Relaxed structures from a DFT study of interstitial H near the interface of HfO2 on In-terminated InP(001)

They can include metastable forms and reference structures, such as a clean host or a free molecule. Learned potentials proposed many of the starting structures, and made any amorphous part.

A periodic cell (H5Hf80In96O182P80, net moment 1 μB), relaxed in HSE06:
443
Lattice="11.8136 11.8136 0 -11.8136 11.8136 0 -0.8021 0.7051 27.9106" pbc="T T T"
O 1.311 1.647 0.201
In -2.583 5.478 0.175
In -0.082 8.801 0.242
In 5.257 9.289 0.25
O 1.329 13.433 0.223
In -2.682 17.417 0.183
In -0.101 20.628 0.249
In -6.539 9.304 0.282
In -0.568 2.963 0.57
In -3.175 11.974 0.625
In 8.567 11.926 0.66
In -0.31 14.91 0.75
In -9.113 11.968 1.136
H 1.657 5.266 1.201
In 2.718 11.944 1.155
P -4.657 16.302 1.52
P 7.079 16.347 1.518
P -1.813 7.544 1.619
P 3.981 7.542 1.636
P -1.772 19.309 1.649
P 3.989 19.389 1.634
P 1.292 16.613 1.686
P -4.925 10.545 1.845
P 6.852 10.482 1.862
P -7.521 13.709 1.894
P 4.288 13.707 1.884
P 1.03 10.364 1.996
P 1.027 22.187 1.996
P 0.909 4.463 2.078
P -1.831 13.466 2.13
P 9.89 13.411 2.177
In 5.614 6.039 2.987
In 5.559 17.841 3.011
In -3.348 9.006 3.137
In 8.455 8.956 3.147
In -0.279 17.873 3.225
In -0.487 6.174 3.33
In 2.608 8.913 3.342
In 8.335 15.022 3.322
In 2.606 15.115 3.255
In 2.622 20.731 3.342
In 2.668 3.185 3.386
In -6.261 12.013 3.389
In 5.536 12.017 3.387
In -3.398 14.989 3.362
In -0.352 11.932 3.481
In 11.436 11.914 3.475
P -4.818 7.498 4.611
P 7.003 7.473 4.63
P 4.177 4.708 4.71
P 1.203 13.499 4.738
P -1.831 16.458 4.733
P 4.131 16.507 4.724
P 1.169 1.637 4.792
P -1.923 4.63 4.777
P 1.092 7.522 4.814
P -1.902 10.42 4.768
P 9.901 10.38 4.76
P -7.771 10.495 4.784
P 4.039 10.482 4.781
P -4.791 13.474 4.849
P 7.002 13.473 4.848
P 1.108 19.329 4.802
In -0.387 3.127 6.191
In -3.394 6.099 6.224
In 2.631 6.078 6.226
In -6.236 8.982 6.164
In 5.571 8.979 6.168
In 8.507 11.943 6.226
In -0.353 14.934 6.184
In -6.273 14.991 6.242
In 5.505 14.984 6.235
In -3.33 17.892 6.203
In 2.633 17.892 6.242
In -0.378 20.809 6.245
In -0.38 9.027 6.256
In -9.226 11.961 6.285
In -3.288 11.954 6.251
In 2.588 11.99 6.253
P 1.112 4.603 7.649
P -1.863 7.536 7.686
P 4.085 7.561 7.707
P -4.767 10.449 7.674
P 7.045 10.441 7.672
P 1.096 10.518 7.715
P -1.794 13.434 7.695
P 10 13.416 7.688
P -7.75 13.498 7.69
P 4.053 13.491 7.701
P -4.788 16.431 7.727
P 1.111 16.42 7.665
P 6.987 16.425 7.734
P -1.853 19.34 7.697
P 4.088 19.383 7.711
P 1.086 22.305 7.722
In 2.57 3.159 9.147
In -0.357 6.081 9.136
In -6.242 11.978 9.069
In 5.568 11.974 9.068
In -3.288 14.914 9.138
In 8.508 14.912 9.125
In 5.538 6.086 9.208
In -3.29 9.003 9.189
In 2.577 9.032 9.168
In -0.355 11.969 9.233
In 11.453 11.961 9.225
In 2.567 14.973 9.157
In -0.352 17.887 9.154
In 5.521 17.901 9.219
In -3.289 20.812 9.189
In 2.578 20.835 9.179
P 1.116 1.7 10.638
P -1.818 4.577 10.578
P 1.084 7.562 10.646
P -7.72 10.546 10.554
P 4.093 10.545 10.557
P -4.77 13.404 10.577
P 7.038 13.403 10.578
P -1.814 16.392 10.598
P 3.979 4.654 10.668
P -4.757 7.531 10.666
P -1.772 10.405 10.702
P 1.115 13.518 10.654
P 3.97 16.469 10.682
P -4.755 19.343 10.668
P 1.086 19.371 10.661
P -1.772 22.214 10.702
In -6.311 14.895 11.95
In -6.257 9.079 12.019
In 5.558 9.08 12.018
In 8.512 11.896 12.046
In -9.167 12.035 12.012
In 2.646 12.035 12.018
In 5.499 14.896 11.954
In -0.292 3.245 12.118
In -3.264 6.005 12.102
In -3.305 11.894 12.05
In -0.293 15.058 12.138
In -3.261 17.821 12.112
In 2.48 6.127 12.213
In 2.475 17.938 12.232
In -0.361 8.903 12.299
In -0.358 20.718 12.306
P -1.849 13.483 13.417
P 9.974 13.483 13.411
P -4.85 16.322 13.423
P 6.963 16.324 13.424
P -7.74 7.704 13.532
P 4.071 7.707 13.526
P -10.523 10.53 13.504
P 1.283 10.528 13.503
P -4.797 10.473 13.567
P 7.022 10.476 13.562
P -7.682 13.454 13.569
P 4.126 13.461 13.577
P -1.847 7.323 13.731
P -1.841 19.137 13.738
P 0.926 4.765 13.764
P 0.924 16.576 13.788
In -0.487 11.859 14.681
In -9 15.245 14.726
In -0.477 23.676 14.684
In -3.526 14.707 14.829
In 8.298 14.71 14.82
In 2.814 15.247 14.753
In 5.6 17.944 14.772
In -6.208 17.951 14.759
In -3.424 8.881 14.991
In -6.059 12.11 15.033
In 5.762 12.118 15.022
In -3.416 20.7 14.985
In -8.849 9.396 15.071
In 2.963 9.4 15.065
O -1.653 10.183 15.163
O -1.639 21.995 15.162
O 3.983 5.066 15.563
O 3.976 16.886 15.589
In -0.797 6.008 15.761
In -0.795 17.818 15.773
O -2.337 4.308 15.854
O -4.761 7.172 15.876
O -4.628 13.312 15.913
O 7.194 13.317 15.905
O -2.343 16.116 15.857
O -4.754 18.994 15.859
O -7.345 10.641 16.003
O 4.47 10.648 15.988
H 2.168 8.956 16.522
H 2.163 20.754 16.519
O -0.395 7.945 16.709
O -0.227 11.832 16.738
O -0.388 19.753 16.722
O -0.208 23.638 16.74
O -9.291 14.89 16.778
O 2.515 14.894 16.805
Hf -1.114 9.863 17.041
Hf -1.097 21.674 17.039
O 0.963 5.655 17.107
O -3.21 9.045 17.142
O 0.966 17.468 17.13
O -3.203 20.856 17.136
Hf 3.137 5.111 17.399
Hf 3.119 16.932 17.425
O -6.759 12.966 17.614
O 5.061 12.975 17.609
O -4.808 15.434 17.697
O 7.003 15.439 17.696
Hf -2.88 4.084 17.757
O 3.003 7.111 17.828
O -5.003 11.243 17.796
O 6.814 11.244 17.78
Hf -2.872 15.891 17.762
Hf -4.619 19.232 17.842
O -0.049 2.81 17.934
O -1.537 5.746 17.879
Hf -4.627 7.42 17.858
Hf -6.981 10.857 17.941
Hf 4.835 10.872 17.922
O -2.719 13.849 17.895
O 9.105 13.857 17.888
O -0.084 14.645 17.941
O -1.539 17.555 17.877
O 3.003 18.93 17.86
Hf -4.724 13.335 18.145
Hf 7.095 13.341 18.136
Hf 0.986 7.567 18.193
O 5.816 8.815 18.249
Hf -8.421 13.836 18.232
Hf 0.982 19.373 18.221
O -5.998 8.821 18.266
O 0.593 9.56 18.315
O -2.064 11.118 18.324
O 9.752 11.12 18.304
Hf 3.406 13.85 18.252
O -7.412 15.672 18.329
O 4.4 15.692 18.345
O -6.331 18.138 18.348
O 0.603 21.366 18.329
Hf -0.9 1.075 18.37
O -6.329 6.336 18.398
O -8.88 11.789 18.421
O 2.931 11.803 18.404
Hf -0.906 12.894 18.369
Hf 0.085 4.542 18.762
Hf 0.077 16.368 18.79
O -3.95 5.612 18.897
O -3.951 17.43 18.884
Hf -3.717 10.191 19.047
Hf 8.103 10.196 19.03
O 2.058 4.821 19.162
O 2.049 16.647 19.202
Hf -7.564 7.676 19.433
Hf 4.256 7.683 19.386
O -3.304 7.986 19.389
Hf -5.811 16.382 19.408
Hf 5.997 16.387 19.436
O -3.309 19.803 19.386
O -7.826 9.79 19.544
O 3.989 9.8 19.514
O -1.87 4.156 19.572
O -11.371 11.892 19.607
O 0.436 11.906 19.604
O -1.885 15.984 19.59
Hf -9.942 10.447 19.678
Hf 1.869 10.468 19.651
O -0.2 6.867 19.841
O -5.52 14.406 19.84
O 6.287 14.408 19.831
O -0.213 18.658 19.847
O 2.148 8.212 19.91
O -4.101 12.282 19.895
O 7.715 12.29 19.879
O 2.139 20.009 19.949
Hf -2.281 6.328 19.966
Hf -2.292 18.143 19.979
O -8.731 14.278 20.156
O 3.092 14.293 20.168
O -1.409 1.495 20.503
O 4.162 5.625 20.477
O -1.423 13.316 20.509
O 4.143 17.439 20.527
O 6.803 9.841 20.635
O -2.335 10.154 20.626
O -2.326 21.984 20.611
O 0.337 4.049 20.747
O -5.015 9.826 20.651
O -6.803 12.125 20.718
O 5.01 12.13 20.697
O 0.317 15.874 20.776
Hf 2.348 4.292 21.109
Hf 2.322 16.12 21.164
O 4.863 8.011 21.339
O 0.545 9.91 21.328
Hf -0.866 11.489 21.252
Hf -0.843 23.296 21.259
Hf -1.558 3.301 21.439
O -6.965 8.008 21.387
Hf -6.84 10.222 21.446
Hf 4.97 10.231 21.404
Hf -5.045 13.233 21.409
Hf 6.77 13.243 21.401
O -5.289 16.837 21.443
O 0.557 21.721 21.352
O -8.972 11.102 21.507
O 2.83 11.11 21.479
Hf -1.563 15.119 21.462
O 6.504 16.834 21.47
O -2.487 5.236 21.691
Hf 0.991 7.84 21.673
O -2.495 17.057 21.713
Hf 1.023 19.618 21.733
Hf -8.411 13.085 21.783
Hf 3.401 13.09 21.786
O -3.571 14.581 22.045
O 8.253 14.585 22.007
Hf 8.213 9.936 22.14
Hf -3.605 9.912 22.159
O 1.847 6.004 22.275
O -9.79 14.537 22.345
O 1.992 14.506 22.329
Hf -6.76 17.965 22.28
Hf 5.023 17.953 22.344
O 1.839 17.796 22.37
O -3.617 8.003 22.546
O -6.795 13.949 22.548
O 5.027 13.943 22.545
O -3.6 19.834 22.527
O -5.068 11.435 22.628
O 6.761 11.459 22.616
O -11.358 12.284 22.616
O 0.431 12.272 22.61
O -0.43 7.732 22.933
O 2.32 8.774 22.943
O -2.111 11.186 22.861
O 9.709 11.195 22.853
O -7.882 16.388 23.032
O -0.432 19.548 22.953
O 2.32 20.584 22.982
Hf -3.934 4.632 23.14
O 3.939 16.357 23.104
O -0.56 3.397 23.202
O -0.603 15.191 23.232
Hf -3.929 16.447 23.151
Hf -10.175 10.694 23.275
Hf 1.628 10.697 23.251
O -7.142 10.183 23.438
O 4.675 10.209 23.397
O -9.075 12.587 23.765
O 2.715 12.554 23.753
O -5.273 17.886 23.834
O -5.281 6.054 23.862
Hf -11.007 13.892 23.915
Hf 0.764 13.886 23.914
O 4.073 6.832 24.069
O 4.044 18.619 24.143
Hf 2.276 5.698 24.232
O -2.691 5.954 24.27
O -3.771 9.861 24.32
O 8.039 9.886 24.298
O -0.03 10.019 24.325
O -2.71 17.782 24.314
O -0.032 21.845 24.334
Hf -7.199 14.842 24.425
Hf 4.654 14.844 24.443
O -5.252 15.135 24.378
O 6.606 15.091 24.372
Hf 2.242 17.486 24.418
O -2.801 3.446 24.508
Hf -3.744 7.743 24.521
Hf -3.747 19.588 24.494
Hf -5.546 10.941 24.635
Hf 6.267 10.971 24.615
O -2.833 15.287 24.567
O -0.955 0.898 24.745
O 2.281 3.681 24.727
O 0.276 5.902 24.735
Hf 3.793 8.83 24.728
O 2.195 15.407 24.698
O -5.807 8.441 24.812
O 6.008 8.464 24.77
Hf -8.041 8.805 24.8
Hf -1.912 10.8 24.833
O -0.953 12.711 24.761
O 0.19 17.719 24.823
Hf -1.916 22.619 24.825
Hf -0.08 8.038 24.9
O 5.188 12.742 24.929
O -6.603 12.752 24.945
Hf -0.092 19.858 24.92
Hf -1.29 4.658 25.038
O -9.314 10.38 25.117
O 2.494 10.361 25.097
O 2.023 7.579 25.223
O -3.847 12.102 25.227
O 7.975 12.124 25.229
Hf -1.382 16.503 25.206
O 1.977 19.427 25.279
O -1.976 8.571 25.385
O -2 20.408 25.387
Hf -3.959 14.011 25.629
Hf 7.915 14.029 25.639
Hf -6.285 6.553 25.738
Hf -6.292 18.37 25.672
O 0.005 3.188 25.75
Hf -8.403 12.099 25.801
Hf 3.387 12.098 25.779
O -10.351 13.018 25.919
O 1.438 13.045 25.92
O -0.065 15.048 25.852
O 4.979 16.429 25.967
O -6.902 16.473 25.965
O -6.946 10.459 26.133
O 4.862 10.46 26.104
O -4.428 6.833 26.407
O -8.09 14.216 26.443
O 3.722 14.206 26.427
O -4.461 18.68 26.39
Hf -0.555 1.184 26.62
O 4.197 7.792 26.614
Hf 1.851 3.318 26.7
O -7.63 7.772 26.659
Hf -0.616 13.025 26.651
Hf 1.853 15.093 26.679
O 2.231 17.055 26.694
O -1.161 11.081 26.797
O -1.167 22.896 26.793
O -1.824 5.049 26.962
O -2.373 13.905 26.955
O 9.527 13.96 26.973
O 2.134 5.204 27.073
O 0.285 8.211 27.063
O 0.224 20.015 27.081
O -2.022 16.874 27.152
O -5.081 14.107 27.312
O 6.764 14.096 27.31
In 2.161 7.266 27.376
In 2.039 18.998 27.496
O 3.104 11.573 27.744
H 8.516 11.265 27.82
O -8.692 11.599 27.767
In -6.706 15.314 27.818
In 5.134 15.305 27.838
H -3.279 11.243 27.861

A periodic cell (H5Hf80In96O182P80, charge -1), relaxed in HSE06:
443
Lattice="11.8136 11.8136 0 -11.8136 11.8136 0 -0.8021 0.7051 27.9106" pbc="T T T"
O 1.489 1.584 0.131
In -0.144 8.767 0.22
In 5.247 9.251 0.229
O 1.322 13.427 0.226
In -2.68 17.447 0.212
In -6.54 9.276 0.263
In -0.07 20.691 0.252
In -2.848 5.516 0.393
In -1.103 3.39 0.482
In -3.214 11.956 0.638
In 8.517 11.944 0.673
In -0.342 14.877 0.753
In 2.696 11.913 1.148
In -9.071 11.975 1.12
H 1.595 5.251 1.163
P -4.655 16.306 1.53
P 3.956 7.513 1.631
P 6.861 16.353 1.643
P -1.871 7.576 1.673
P 1.264 16.586 1.69
P -1.751 19.344 1.651
P 3.95 19.408 1.656
P -4.952 10.53 1.864
P 6.826 10.456 1.86
P -7.489 13.714 1.935
P 4.256 13.673 1.901
P 0.846 4.397 2
P 0.996 10.336 1.982
P 1.044 22.219 2.016
P -1.859 13.439 2.143
P 9.877 13.43 2.139
In 5.597 6.025 2.993
In 8.452 8.958 3.148
In 5.434 17.865 3.098
In -3.378 9.015 3.177
In -0.284 17.876 3.223
In 2.617 3.19 3.346
In -0.478 6.132 3.297
In 2.575 8.887 3.333
In 8.28 14.978 3.316
In 2.574 15.089 3.26
In 11.408 11.947 3.445
In -6.264 12.014 3.417
In 5.512 11.987 3.393
In -3.408 14.984 3.372
In 2.597 20.753 3.365
In -0.369 11.904 3.482
P -4.857 7.498 4.638
P 6.992 7.468 4.628
P 4.143 4.695 4.699
P 1.175 13.477 4.747
P -1.84 16.458 4.736
P 1.147 1.644 4.789
P -1.959 4.616 4.752
P 1.064 7.503 4.812
P -1.923 10.418 4.796
P 9.893 10.392 4.753
P -7.782 10.5 4.809
P 4.008 10.454 4.781
P 4.058 16.485 4.775
P 1.09 19.329 4.816
P 6.96 13.447 4.869
P -4.791 13.475 4.874
In -0.418 3.13 6.174
In -3.411 6.083 6.216
In 2.613 6.071 6.22
In -6.257 8.985 6.189
In 5.554 8.966 6.167
In 8.491 11.933 6.227
In -0.371 14.927 6.186
In -6.3 14.991 6.236
In 5.478 14.971 6.25
In -3.346 17.888 6.203
In -0.401 20.816 6.242
In -0.398 9.007 6.259
In -9.252 11.972 6.284
In -3.299 11.957 6.275
In 2.568 11.971 6.255
In 2.587 17.894 6.275
P 1.089 4.598 7.645
P -1.886 7.522 7.69
P 4.068 7.55 7.708
P -4.781 10.449 7.692
P 7.027 10.431 7.674
P 1.076 10.504 7.721
P -1.803 13.434 7.713
P 9.983 13.414 7.686
P -7.768 13.499 7.695
P 4.026 13.476 7.711
P -4.808 16.427 7.726
P 1.08 16.409 7.687
P 6.968 16.417 7.738
P -1.87 19.339 7.698
P 4.066 19.379 7.729
P 1.069 22.305 7.725
In 2.551 3.16 9.146
In -0.372 6.074 9.136
In -6.26 11.982 9.075
In 5.554 11.965 9.069
In -3.308 14.914 9.142
In 8.492 14.905 9.125
In 5.523 6.081 9.21
In -3.303 8.995 9.196
In 2.564 9.022 9.17
In -0.365 11.961 9.242
In 11.436 11.962 9.224
In 2.549 14.964 9.166
In -0.377 17.888 9.163
In 5.507 17.895 9.225
In -3.306 20.806 9.19
In 2.559 20.839 9.186
P 1.103 1.697 10.64
P -1.833 4.571 10.579
P 1.069 7.556 10.649
P -7.733 10.546 10.56
P 4.079 10.537 10.559
P -4.785 13.404 10.584
P 7.023 13.396 10.58
P -1.832 16.389 10.605
P 3.964 4.651 10.671
P -4.771 7.525 10.672
P -1.785 10.399 10.708
P 1.102 13.51 10.665
P 3.956 16.461 10.688
P -4.769 19.337 10.672
P 1.072 19.368 10.666
P -1.784 22.209 10.701
In -6.267 9.078 12.023
In 5.548 9.078 12.021
In 8.5 11.89 12.045
In -9.179 12.036 12.017
In 2.638 12.029 12.024
In -6.325 14.894 11.957
In 5.487 14.89 11.958
In -0.305 3.241 12.118
In -3.273 6.001 12.105
In -3.317 11.892 12.054
In -0.305 15.055 12.141
In -3.273 17.821 12.118
In 2.469 6.127 12.216
In 2.466 17.935 12.236
In -0.37 8.9 12.303
In -0.37 20.717 12.308
P -1.859 13.481 13.418
P 9.965 13.475 13.407
P -4.86 16.322 13.426
P 6.953 16.319 13.423
P -7.747 7.701 13.535
P 4.061 7.706 13.53
P -10.53 10.526 13.505
P 1.277 10.523 13.508
P -4.808 10.473 13.572
P 7.013 10.472 13.564
P -7.693 13.453 13.575
P 4.119 13.454 13.583
P -1.855 7.321 13.731
P -1.847 19.134 13.739
P 0.915 4.762 13.763
P 0.917 16.571 13.79
In -0.493 11.86 14.682
In -9.008 15.249 14.728
In -0.486 23.67 14.684
In -3.531 14.711 14.833
In 8.291 14.704 14.816
In 2.809 15.243 14.757
In 5.599 17.944 14.775
In -6.211 17.955 14.763
In -3.427 8.883 14.992
In -6.066 12.113 15.044
In 5.758 12.115 15.029
In -3.421 20.698 14.988
In -8.852 9.396 15.076
In 2.961 9.4 15.072
O -1.655 10.182 15.161
O -1.646 21.99 15.164
O 3.979 5.068 15.553
O 3.975 16.882 15.585
O -2.337 4.296 15.836
In -0.788 6.009 15.756
In -0.792 17.816 15.774
O -4.761 7.174 15.873
O -4.622 13.308 15.908
O 7.196 13.31 15.902
O -2.34 16.116 15.854
O -4.755 19.001 15.855
O -7.342 10.632 16.006
O 4.474 10.642 15.996
H 2.168 8.966 16.531
H 2.156 20.757 16.52
O -0.381 7.947 16.698
O -0.224 11.829 16.735
O -0.383 19.748 16.718
O -0.208 23.628 16.736
O -9.288 14.898 16.776
O 2.519 14.892 16.809
Hf -1.107 9.86 17.04
Hf -1.099 21.666 17.042
O 0.982 5.659 17.099
O -3.201 9.039 17.139
O 0.973 17.465 17.127
O -3.199 20.848 17.138
Hf 3.157 5.117 17.402
Hf 3.127 16.933 17.427
O -6.749 12.962 17.599
O 5.069 12.974 17.606
Hf -2.871 4.08 17.742
O -4.797 15.433 17.687
O 7.011 15.436 17.69
O -1.528 5.737 17.846
O 3.019 7.118 17.823
O -4.993 11.241 17.794
O 6.82 11.242 17.787
Hf -2.865 15.888 17.762
Hf -4.606 19.229 17.843
O -0.039 2.804 17.93
Hf -4.614 7.419 17.857
Hf -6.97 10.854 17.945
Hf 4.84 10.875 17.931
O -2.713 13.845 17.891
O 9.111 13.851 17.879
O -0.082 14.642 17.938
O -1.532 17.552 17.873
O 3.012 18.931 17.852
Hf -4.717 13.336 18.144
Hf 7.103 13.339 18.14
Hf 0.998 7.566 18.188
Hf -8.41 13.837 18.221
Hf 0.989 19.367 18.22
O -5.979 8.821 18.272
O 5.837 8.814 18.27
O 0.597 9.559 18.315
O -2.055 11.112 18.326
O 9.758 11.11 18.314
Hf 3.415 13.85 18.255
O -7.392 15.668 18.312
O 4.409 15.694 18.344
O -6.324 18.134 18.326
O 0.604 21.357 18.327
Hf -0.893 1.071 18.368
O -6.321 6.334 18.391
O -8.869 11.786 18.415
O 2.941 11.807 18.408
Hf -0.901 12.891 18.372
Hf 0.102 4.545 18.75
Hf 0.085 16.364 18.789
O -3.937 5.611 18.885
O -3.945 17.429 18.885
Hf 8.103 10.192 19.048
Hf -3.711 10.191 19.053
O 2.076 4.827 19.159
O 2.056 16.653 19.201
Hf -7.558 7.668 19.434
Hf 4.271 7.677 19.386
O -3.29 7.983 19.388
Hf -5.809 16.389 19.416
Hf 6.011 16.39 19.433
O -3.303 19.8 19.392
O -7.821 9.78 19.533
O 3.992 9.796 19.511
O -1.857 4.159 19.551
O -11.359 11.887 19.599
O 0.445 11.905 19.6
O -1.879 15.984 19.59
Hf -9.934 10.442 19.671
Hf 1.872 10.463 19.657
O -0.186 6.843 19.809
O -5.505 14.414 19.837
O 6.293 14.412 19.826
O -0.208 18.655 19.846
O 2.156 8.208 19.906
O -4.09 12.285 19.889
O 7.722 12.293 19.881
O 2.146 19.999 19.945
Hf -2.261 6.322 19.956
Hf -2.284 18.139 19.982
O -8.703 14.283 20.135
O 3.101 14.296 20.168
O -1.405 1.482 20.485
O 4.206 5.62 20.462
O -1.415 13.308 20.507
O 4.146 17.451 20.526
O -2.333 10.153 20.632
O -2.328 21.978 20.623
O 0.344 4.064 20.734
O -5.005 9.827 20.655
O 6.81 9.851 20.658
O -6.782 12.117 20.697
O 5.022 12.128 20.697
O 0.327 15.869 20.769
Hf 2.345 4.301 21.116
Hf 2.331 16.123 21.167
O 4.865 8.013 21.339
O 0.57 9.917 21.322
Hf -0.853 11.477 21.253
O 0.565 21.709 21.34
Hf -0.837 23.284 21.251
Hf -1.562 3.287 21.42
O -6.958 8.01 21.386
Hf -6.834 10.217 21.438
Hf 4.968 10.227 21.405
Hf -5.029 13.239 21.409
Hf 6.777 13.252 21.406
O -8.958 11.093 21.487
O 2.845 11.117 21.479
Hf -1.555 15.112 21.462
O -5.266 16.848 21.451
O 6.512 16.852 21.461
O -2.469 5.24 21.677
Hf 1.055 7.821 21.692
O -2.476 17.064 21.718
Hf 1.026 19.617 21.734
Hf -8.388 13.081 21.758
Hf 3.411 13.094 21.787
O -3.556 14.586 22.043
O 8.258 14.594 21.997
Hf -3.603 9.915 22.171
Hf 8.222 9.959 22.168
O 1.932 6.013 22.276
O -9.775 14.518 22.303
O 2.004 14.51 22.33
Hf -6.748 17.964 22.292
Hf 5.032 17.957 22.349
O 1.83 17.791 22.374
O -6.774 13.945 22.537
O 5.034 13.948 22.542
O -3.644 8.013 22.571
O -5.049 11.452 22.626
O 6.791 11.496 22.631
O -11.352 12.252 22.605
O 0.439 12.274 22.609
O -3.592 19.859 22.558
O -0.418 7.789 22.892
O 2.366 8.796 22.93
O -2.096 11.174 22.866
O 9.731 11.2 22.859
O -7.826 16.386 23.05
O -0.42 19.564 22.965
O 2.339 20.578 22.97
O -0.547 3.334 23.141
Hf -3.92 4.657 23.145
O 3.941 16.359 23.086
O -0.586 15.175 23.212
Hf -3.912 16.461 23.16
Hf -10.157 10.687 23.265
Hf 1.636 10.702 23.254
O -7.117 10.184 23.43
O 4.714 10.221 23.4
O -9.052 12.555 23.719
O 2.722 12.564 23.755
O -5.262 17.889 23.845
O -5.284 6.05 23.878
Hf -10.975 13.854 23.891
Hf 0.77 13.889 23.911
O 4.096 6.845 24.092
O 4.038 18.612 24.148
O -2.685 5.99 24.239
Hf 2.334 5.678 24.325
O -3.781 9.872 24.339
O 8.055 9.922 24.33
O -0.01 10.018 24.334
O -2.703 17.801 24.332
Hf -7.175 14.842 24.423
Hf 4.65 14.858 24.442
O -5.216 15.13 24.37
O 6.597 15.118 24.359
Hf 2.234 17.495 24.42
O -0.015 21.86 24.352
O -2.806 3.496 24.507
Hf -3.741 7.741 24.548
Hf -3.734 19.619 24.522
O 0.346 5.931 24.551
Hf -5.54 10.974 24.634
Hf 6.289 11.019 24.625
O -2.801 15.302 24.57
Hf 3.818 8.848 24.729
O -9.464 15.423 24.665
O 2.205 15.416 24.704
O -0.953 0.908 24.759
O -5.819 8.418 24.813
O 6.029 8.465 24.786
Hf -8.021 8.805 24.79
Hf -1.903 10.79 24.836
O -0.946 12.71 24.762
O 0.188 17.733 24.841
Hf -1.881 22.674 24.848
Hf -1.2 4.679 24.921
Hf -0.076 8.025 24.879
O -6.61 12.766 24.939
O 5.184 12.774 24.935
Hf -0.09 19.88 24.933
O -9.293 10.371 25.106
O 2.517 10.379 25.091
O 2.027 7.641 25.214
O -3.837 12.13 25.219
O 7.979 12.184 25.22
Hf -1.387 16.534 25.247
O 1.981 19.433 25.281
O -1.968 8.596 25.375
O -1.988 20.425 25.418
O 0.066 3.146 25.639
Hf -3.931 14.031 25.639
Hf 7.907 14.086 25.64
Hf -6.275 18.378 25.687
Hf -6.289 6.556 25.754
Hf -8.415 12.102 25.794
Hf 3.39 12.11 25.787
O -10.333 12.995 25.845
O -0.063 15.058 25.847
O 1.439 13.049 25.926
O 4.967 16.431 25.974
O -6.847 16.463 25.971
O -6.923 10.463 26.126
O 4.882 10.484 26.102
O 3.709 14.215 26.45
O -4.448 18.695 26.411
O -4.456 6.846 26.459
O -8.087 14.217 26.469
Hf -0.569 1.307 26.646
Hf 1.853 3.318 26.643
O 4.215 7.825 26.63
Hf -0.612 13.022 26.648
O 2.209 5.279 26.726
O -7.635 7.794 26.676
Hf 1.842 15.102 26.686
O 2.226 17.064 26.708
O -1.29 5.174 26.751
O -1.182 11.086 26.806
O -1.164 22.983 26.829
O -2.299 2.286 26.954
O 0.276 8.233 27.048
O -2.347 13.939 26.972
O 0.237 20.05 27.093
O -2.031 16.89 27.178
In 2.142 7.283 27.348
O -5.071 14.104 27.315
O 6.74 14.136 27.319
In 2.042 19.014 27.495
H 8.441 11.323 27.744
O 3.098 11.552 27.744
H -3.323 11.253 27.82
O -8.681 11.575 27.752
In -6.698 15.301 27.828
In 5.096 15.315 27.849
